Relaxed crystal structures

MnIr4 (I4/m), relaxed in PBEsol:
{"group": "I4/m", "cell": {"a": 5.981, "c": 3.791}, "sites": [["Mn", "2a", 0, 0, 0], ["Ir", "8h", 0.2025, 0.3974, 0]]}

Mn5Ir (Cmmm), relaxed in SCAN:
{"group": "Cmmm", "cell": {"a": 3.763, "b": 11.342, "c": 3.826}, "sites": [["Mn", "2a", 0, 0, 0], ["Mn", "4i", 0, 0.3385, 0], ["Mn", "4j", 0, 0.1657, 0.5], ["Ir", "2c", 0.5, 0, 0.5]]}
